Relaxed surfaces of Ta2Rb3Cs2KO8 (R3)

Miller indices refer to the conventional cell with roughly a = 23.9 Å, c = 7.1 Å. A slab's termination, or an adsorbate's site, needn't be the most stable one. Unless it was free, the lattice is the bulk crystal's, which may come from another functional.

A (10-10) slab (12 Cs, 6 K, 48 O, 18 Rb and 12 Ta atoms), relaxed in r2SCAN with the first 45 atoms held:
96
Lattice="6.9025 0 0 0 23.873 0 0 0 31.358" pbc="T T F"
Rb 1.496 16.588 12.609
O 1.957 8.478 12.723
O 2.626 1.707 12.86
O 2.677 19.311 12.9
O 6.37 22.35 12.972
Rb 6.563 1.596 13.228
O 2.677 4.713 13.162
Cs 2.627 22.57 13.213
Cs 5.764 5.638 13.326
Ta 0.788 13.46 13.513
O 2.611 13.787 13.756
O 4.702 8.445 13.89
O 0.376 11.785 14.172
K 4.41 15.765 14.312
O 6.806 14.735 14.543
Ta 3.089 19.044 14.679
O 4.911 18.67 14.841
Rb 0.261 9.161 14.877
Cs 3.463 11.181 14.89
Rb 2.561 6.637 15.082
O 2.204 17.515 15.269
Rb 6.563 20.927 15.567
O 2.626 20.553 15.654
Cs 2.627 2.812 15.827
O 6.37 3.131 15.758
O 0.101 6.139 16.196
K 6.711 17.199 16.276
K 2.109 14.781 16.536
Rb 6.098 12.894 16.675
Ta 6.06 4.647 16.79
O 4.258 5.112 16.751
O 2.401 9.289 17.039
Rb 4.862 8.076 17.166
O 4.505 15.496 17.313
O 1.916 12.246 17.457
O 6.559 10.283 17.651
Rb 3.797 18.263 17.841
Ta 1.458 10.55 18.035
O 6.518 19.264 18.012
Cs 2.627 22.364 18.084
Rb 6.563 1.35 18.331
O 6.37 22.265 18.395
O 6.518 4.299 18.548
O 0.31 15.289 18.527
O 2.626 1.613 18.61
Rb 0.114 18.989 8.501
O 4.064 15.074 9.004
Cs 0.198 14.817 9.106
O 4.748 18.08 9.337
O 1.875 17.144 9.769
K 6.562 2.731 9.891
Ta 3.689 16.648 9.879
Rb 2.619 0.505 10.018
Rb 2.836 20.117 10.295
O 0.208 21.136 10.284
O 2.094 3.443 10.464
O 6.842 0.282 10.607
O 4.343 22.378 10.741
Rb 1.919 6.307 10.768
O 4.313 7.555 11.072
Ta 6.162 22.501 11.127
Cs 0.156 10.466 11.36
Rb 4.158 13.345 11.396
O 4.913 3.304 11.698
O 0.329 13.551 11.712
O 4.089 16.335 11.662
O 4.055 10.543 11.799
Ta 3.084 3.297 12.039
Cs 5.822 18.959 12.091
Ta 3.763 8.785 12.324
Cs 1.14 7.027 18.897
Ta 5.38 15.196 18.927
Ta 6.075 20.624 19.197
Rb 3.767 4.643 19.454
O 4.911 13.529 19.592
O 4.267 20.468 19.58
O 5.244 7.373 19.829
O 1.771 10.436 19.869
Rb 2.126 13.491 19.913
O 4.949 16.576 20.062
Cs 5.066 10.623 20.199
Ta 3.007 1.476 20.423
Cs 0.741 17.588 20.445
O 4.845 1.733 20.631
O 0.208 20.517 20.749
O 2.492 23.659 21.006
K 6.489 3.724 21.129
O 2.042 2.799 21.314
Ta 5.52 7.063 21.633
Rb 2.736 21.04 21.638
Cs 6.512 23.429 21.593
O 0.459 6.724 21.868
O 4.57 5.514 22.027
Rb 2.108 8.97 22.217
O 4.868 8.546 22.514
K 2.275 4.941 22.809

A (10-10) slab (12 Cs, 6 K, 48 O, 18 Rb and 12 Ta atoms), relaxed in r2SCAN with the first 51 atoms held:
96
Lattice="6.9025 0 0 0 23.873 0 0 0 32.2707" pbc="T T F"
Rb 4.262 8.99 12.637
O 0.326 8.617 12.724
O 4.069 15.068 12.828
Cs 0.326 14.749 12.897
K 4.41 5.263 13.346
O 4.702 18.076 13.266
K 6.711 2.845 13.606
Rb 3.797 0.958 13.745
O 1.957 17.049 13.821
Ta 3.759 16.583 13.86
O 0.101 21.226 14.109
Rb 2.561 20.012 14.236
O 2.204 3.559 14.383
O 6.518 0.31 14.526
O 4.258 22.22 14.721
Rb 1.496 6.327 14.911
O 4.217 7.327 15.082
Ta 6.06 22.487 15.105
Cs 0.326 10.427 15.154
Rb 4.262 13.287 15.401
O 4.069 10.328 15.465
O 4.911 3.352 15.597
O 4.217 16.236 15.618
O 0.326 13.55 15.68
Ta 3.089 3.306 16.002
Cs 5.764 18.991 15.979
Ta 3.759 8.676 16.261
Rb 1.496 16.588 16.57
O 1.957 8.478 16.684
O 2.626 1.707 16.822
O 2.677 19.311 16.861
O 6.37 22.35 16.934
O 2.677 4.713 17.123
Rb 6.563 1.596 17.189
Cs 2.627 22.57 17.175
Cs 5.764 5.638 17.287
Ta 0.788 13.46 17.475
O 2.611 13.787 17.717
O 4.702 8.445 17.851
O 0.376 11.785 18.133
K 4.41 15.765 18.274
O 6.806 14.735 18.504
Ta 3.089 19.044 18.64
Rb 0.261 9.161 18.839
O 4.911 18.67 18.803
Cs 3.463 11.181 18.852
Rb 2.561 6.637 19.043
O 2.204 17.515 19.231
Rb 6.563 20.927 19.528
O 2.626 20.553 19.616
O 6.37 3.131 19.719
O 2.279 19.641 8.354
Cs 4.737 22.384 8.441
Rb 1.78 1.242 8.483
O 4.595 1.641 8.799
O 1.416 22.482 9.039
Ta 1.339 20.686 9.523
Cs 4.172 18.208 9.783
O 6.456 20.16 9.842
Rb 4.857 5.639 9.971
O 0.048 7.249 10.026
Ta 5.251 1.712 10.52
O 0.19 2.044 10.629
O 2.236 20.474 11.15
O 4.942 0.042 11.274
K 1.893 3.93 11.548
O 4.368 2.991 11.557
O 2.617 6.702 11.723
Ta 0.763 7.126 11.698
Rb 4.792 21.25 11.979
Cs 1.095 23.328 11.954
Rb 0.278 18.711 12.285
O 6.834 5.62 12.449
Cs 2.52 2.887 19.788
K 6.647 17 20.016
O 0.058 6.107 20.109
K 2.184 14.709 20.38
Rb 6.147 12.745 20.699
Ta 6.052 4.617 20.799
O 4.232 5.121 20.863
O 2.571 9.169 21.064
O 4.634 15.446 21.124
Rb 5.071 8.015 21.24
O 1.989 12.144 21.284
O 6.731 10.165 21.91
Ta 1.669 10.476 22.05
O 0.489 15.656 22.322
Rb 2.763 17.586 22.293
O 6.793 4.394 22.454
Cs 2.016 6.1 22.719
Ta 5.568 15.347 22.744
O 5.298 13.629 23.411
Rb 2.32 13.648 23.725
O 2.244 10.618 23.794
O 4.77 16.61 23.783
Cs 5.222 10.957 24.31

A (11-20) slab (6 Cs, 3 K, 24 O, 9 Rb and 6 Ta atoms), relaxed in r2SCAN with the first 18 atoms held:
48
Lattice="6.9025 0 0 2.3008 13.7831 0 0 0 28.7774" pbc="T T F"
K 4.41 8.288 12.17
O 4.217 10.943 12.64
Rb 8.399 9.991 12.993
Ta 3.759 12.701 12.988
O 4.978 2.547 13.054
O 8.859 12.741 13.453
K 6.711 6.323 13.604
O 2.204 7.331 13.919
Cs 1.162 2.383 13.979
O 4.702 13.296 14.48
Rb 3.797 4.759 14.668
Rb 4.862 0.627 14.978
O 4.911 7.758 15.075
Ta 3.089 7.921 15.449
Cs 5.764 10.583 15.395
O 6.518 4.588 15.668
O 2.677 9.7 15.716
Rb 2.561 12.326 16.417
O 6.884 8.407 8.388
Rb 5 6.672 9.156
Rb 4.549 10.776 9.798
Ta 7.775 8.898 9.902
O 2.705 8.403 10.032
Rb 1.97 2.272 10.06
O 4.705 2.894 10.087
O 7.511 10.701 10.257
Cs 7.328 13.594 11.05
O 6.9 7.949 11.26
K 2.01 6.056 11.412
O 4.078 13.732 11.473
Ta 5.355 3.673 11.624
O 7.211 3.959 11.579
O 4.513 5.317 11.925
O 7.025 1.802 16.808
O 4.264 3.087 16.96
O 2.621 6.972 16.977
Ta 6.107 3.417 17.05
Rb 6.495 7.061 17.347
Rb 2.64 0.898 17.454
O 6.885 12.586 17.533
O 6.115 9.771 18.304
O 6.578 4.263 18.616
Cs 2.635 4.75 18.739
Ta 6.005 11.55 18.821
O 4.212 12.151 18.83
Cs 2.443 9.615 18.907
Cs 6.516 0.053 19.804
O 6.97 11.841 20.35

A (14-50) slab (18 Cs, 9 K, 72 O, 27 Rb and 18 Ta atoms), relaxed in r2SCAN with the first 51 atoms held:
144
Lattice="6.9025 0 0 2.3008 36.4667 0 0 0 29.7193" pbc="T T F"
O 6.37 8.407 12.506
Cs 2.627 8.668 12.702
Rb 6.563 35.684 12.714
K 2.109 25.09 12.925
O 2.626 35.995 12.939
O 2.677 5.409 13.01
Rb 2.561 16.818 13.036
Cs 2.627 32.829 13.012
Rb 1.496 2.68 13.238
O 6.37 32.79 13.336
Rb 6.098 23.264 13.418
Rb 3.797 28.756 13.548
O 6.518 29.771 13.527
O 4.505 25.939 13.553
O 7.003 16.54 14.224
O 1.916 22.775 14.308
O 6.37 13.503 14.362
Ta 6.06 31.318 14.43
Cs 2.627 13.203 14.491
O 2.401 19.792 14.457
Ta 3.089 36.245 14.718
Ta 3.089 5.483 14.807
Rb 4.862 18.624 14.81
O 7.212 25.965 14.784
O 2.611 0.146 14.894
O 6.559 20.884 14.87
O 4.258 31.204 14.883
O 4.911 5.146 15.037
O 4.258 15.636 14.963
K 4.41 2.194 15.067
Ta 6.06 15.186 15.09
Ta 1.458 21.219 15.196
Ta 5.39 25.996 15.191
Rb 6.563 7.499 15.323
O 6.806 1.226 15.488
O 2.626 7.149 15.48
O 2.204 4.093 15.676
O 2.677 34.726 15.681
O 4.978 27.59 16.025
Cs 8.065 28.529 16.012
O 7.003 31.392 16.035
O 4.927 24.58 16.297
Cs 5.764 34.268 16.501
K 6.711 3.973 16.724
Cs 1.162 17.951 16.715
Rb 1.962 24.541 16.679
O 6.518 15.178 16.882
Rb 2.561 32.282 16.87
O 1.768 21.43 17.018
Rb 6.563 12.241 17.225
Cs 4.928 21.692 17.213
Cs 2.715 31.602 7.879
Rb 4.342 22.664 8.298
O 2.76 28.883 8.271
O 7.099 23.376 8.417
Cs 7.197 20 8.644
Rb 7.005 4.277 8.748
Rb 2.23 15.648 8.782
K 6.617 11.983 8.859
Rb 7.509 26.93 8.905
O 4.578 17.098 9.02
O 2.229 12.722 9.066
Rb 2.617 9.759 9.216
O 4.195 20.145 9.154
O 4.776 3.3 9.598
O 6.849 9.678 9.835
O 3.89 0.34 9.932
Ta 3.865 18.498 9.972
Ta 3.48 28.881 9.976
O 7.122 6.661 10.123
Ta 7.746 23.498 10.138
O 5.231 28.238 10.096
Cs 0.119 0.403 10.24
O 2.026 18.214 10.172
O 2.69 23.803 10.216
O 1.865 2.684 10.279
Rb 2.834 5.634 10.337
O 4.349 7.96 10.306
O 3.49 30.687 10.439
Ta 3.647 2.098 10.457
O 4.925 12.841 10.518
Ta 6.166 8.165 10.674
Ta 3.077 12.913 10.717
K 4.431 25.685 10.89
O 7.355 21.926 11.034
O 6.93 24.932 11.022
Rb 6.351 30.911 11.042
O 2.39 27.829 11.051
O 2.642 14.59 11.374
Cs 5.914 15.505 11.365
O 4.629 18.492 11.669
O 2.495 11.573 11.859
Cs 3.422 21.356 12.038
O 4.096 2.152 12.248
Cs 5.767 4.836 12.316
Rb 6.478 11.394 12.436
Rb 7.184 19.299 12.35
K 6.897 27.442 12.387
Cs 2.642 9.429 17.411
O 2.572 12.531 17.534
O 5.269 18.476 17.498
O 6.387 9.43 17.588
Rb 3.77 15.671 17.732
Rb 4.963 29.889 17.688
K 2.216 1.502 17.839
O 4.531 2.668 17.875
O 6.56 6.458 18.085
Rb 3.668 5.385 18.244
O 8.165 26.767 18.391
Rb 8.659 35.965 18.359
O 2.205 29.618 18.581
O 4.902 32.428 18.581
Ta 6.101 8.077 18.841
O 4.537 35.356 19.128
O 0.31 2.768 19.155
Cs 4.908 26.475 19.159
O 4.295 8.006 19.265
Ta 2.998 12.814 19.319
Ta 5.504 18.544 19.335
O 4.839 13.124 19.415
Ta 5.394 2.587 19.526
K 6.492 15.14 19.536
Ta 8.339 28.223 19.545
O 2.259 33.473 19.53
O 7.341 18.271 19.662
Rb 2.051 20.558 19.682
Ta 4.095 33.648 19.726
O 2.053 14.321 19.894
O 4.831 20.178 19.866
O 4.548 17.109 20.022
Rb 7.246 31.741 20.01
O 6.618 28.796 20.055
O 5.05 0.965 20.339
O 2.508 11.322 20.299
O 7.12 8.377 20.378
O 4.886 4.076 20.496
Cs 0.597 5.197 20.761
Cs 6.519 11.223 20.904
O 2.622 27.848 20.902
K 2.27 16.691 20.954
Rb 2.753 8.801 21.232
O 4.779 33.327 21.411
Cs 4.276 30.066 21.492
Rb 5.621 36.069 21.68

A (10-11) slab (12 Cs, 6 K, 48 O, 18 Rb and 12 Ta atoms), relaxed in r2SCAN with the first 40 atoms held:
96
Lattice="13.9738 0 0 -6.4187 12.4124 0 0 0 30.6331" pbc="T T F"
Cs 1.532 0.011 12.541
O 10.384 3.167 12.605
O -0.864 1.862 12.653
O -1.956 10.969 12.688
Cs 3.877 4.917 12.804
O 8.013 0.039 12.968
O -1.175 4.916 13.024
Rb 5.177 1.08 13.41
Ta 12.071 3.232 13.351
Ta 7.246 5.634 13.904
K 0.09 7.513 13.885
O -2.734 8.459 14.193
O 6.504 3.97 14.296
O 6.176 7.054 14.451
O 1.03 9.961 14.542
Rb 1.1 3.649 14.737
O 8.904 5.764 14.712
Rb 3.649 8.592 14.655
Ta 1.676 11.69 14.665
O 2.773 1.376 14.865
O 11.931 3.092 15.208
O 3.429 11.655 15.286
K -2.482 6.044 15.445
Cs 9.005 2.68 15.482
Rb 8.682 8.598 15.53
O 6.957 0.28 15.748
Cs -1.756 10.683 15.896
O 0.462 6.142 16.084
O -5.196 11.492 16.168
Rb 12.375 0.442 16.271
Rb 5 2.876 16.317
Ta 2.059 0.717 16.453
O 3.087 4.781 16.65
O 0.82 1.943 17.071
Ta 1.914 6.074 17.25
O 2.798 7.7 17.379
K -0.923 3.954 17.545
Cs 5.725 6.503 17.546
O 3.472 0.612 17.663
O -2.649 6.377 18.036
Rb 2.743 5.955 8.176
O 3.997 3.54 8.303
Rb 6.114 4.907 9.608
O 1.834 8.182 9.717
O 2.292 1.329 9.819
Ta 3.31 2.867 9.876
Rb -0.091 2.446 10.071
O 2.062 4.167 10.41
O 4.445 6.854 10.354
K 0.211 6.284 10.977
Ta 3.151 8.025 10.995
O 4.745 2.806 11.096
Rb 0.474 10.328 11.321
Cs 6.824 8.532 11.402
O -1.591 8.203 11.498
O 3.96 9.61 11.524
Rb 7.721 2.684 11.904
Rb 10.297 6.083 12.041
O -4.472 9.353 11.969
O 7.495 5.66 12.059
Cs 4.375 12.295 12.157
O 2.303 7.28 12.479
Ta -2.706 9.28 12.523
Rb -0.352 8.313 18.019
O 10.125 1.619 18.241
Rb 7.434 0.83 18.372
O 6.704 3.688 18.422
Cs 3.493 10.514 18.374
Rb 9.38 4.295 18.556
O 8.525 7.591 18.724
O 1.238 5.538 18.905
Cs 8.239 10.801 19.007
Ta -3.661 7.442 19.212
O 0.587 10.596 19.315
O 12.382 0.052 19.371
Cs 2.533 2.949 19.399
O -2.956 9.136 19.426
Ta 11.249 1.487 19.713
O 12.037 3.188 19.907
Rb -1.866 11.892 19.95
Ta 6.203 3.731 20.206
K -0.915 5.638 20.328
O 5.121 5.228 20.435
O 5.442 2.095 20.638
Rb 2.887 6.896 20.738
O 10.35 6.591 20.877
O 0.09 8.05 20.915
Ta 0.837 9.764 20.967
O 10.185 1.326 21.214
O 7.761 4.032 21.182
O 2.641 9.605 21.243
Rb 7.441 6.771 21.274
K 10.236 3.901 21.832
O -0.144 10.744 22.21
Cs 7.681 0.895 22.457
Cs -2.25 8.778 22.471
